CuHg2InTe4 (I-42m)

CuHg2InTe4 was derived from AgHg2InTe4 (I-42m; itself a constructed crystal) by replacing Ag by Cu.

Method
We optimised the atoms and lattice with plane-wave r2SCAN in VASP, keeping the symmetry. We then ran the hybrid HSE06 (VASP) on the result. For comparison we relaxed it with PBEsol (VASP).

Computing times, on virtual CPUs of a shared Intel Xeon server
Method | k-points | One run
r2SCAN (VASP) | 6×6×6 | 4.4 min on 8 CPUs
PBEsol (VASP) | 6×6×6 | 4.5 min on 2 CPUs
HSE06 (VASP) | 3×3×3 | 3.5 min on 12 CPUs
One run is the wall time to compute the 8-atom cell from scratch, at fixed geometry with those k-points, plus any analysis of its bands, orbitals and charges, which differs between methods.

Spin-orbit coupling is left out of the properties listed below, though the crystal holds Hg and Te. The thermal expansion is from quasi-harmonic theory to first order, for the perfect crystal. Against 74 measured crystals, r2SCAN's mean coefficient was typically 10% off, and one time in ten 30% or more. PBEsol's was no worse, at 9% and 21%. The phonons were computed in supercells, with k-meshes of their own.

Structure
data_CuHg2InTe4
_symmetry_space_group_name_H-M 'I-42m'
_symmetry_Int_Tables_number 121
_cell_length_a 6.381
_cell_length_b 6.381
_cell_length_c 12.903
_cell_angle_alpha 90
_cell_angle_beta 90
_cell_angle_gamma 90
loop_
_atom_site_label
_atom_site_fract_x
_atom_site_fract_y
_atom_site_fract_z
Cu1 0 0 0
In1 0 0 0.5
Te1 0.2666 0.2666 0.3836
Hg1 0 0.5 0.25

Properties
Band gap (eV): r2SCAN gives 0.00, HSE06 gives 0.42, PBEsol gives 0.00
Formation energy (eV/atom): r2SCAN gives −0.283, PBEsol gives −0.184
Volume per atom (Å³): r2SCAN gives 32.84, PBEsol gives 32.00
Mean linear thermal expansion coefficient at 300 K (10⁻⁶/K): r2SCAN gives 8.14, PBEsol gives 6.52

It has no band gap in r2SCAN.

Stability
At 0 K, r2SCAN finds no imaginary vibration at the zone centre.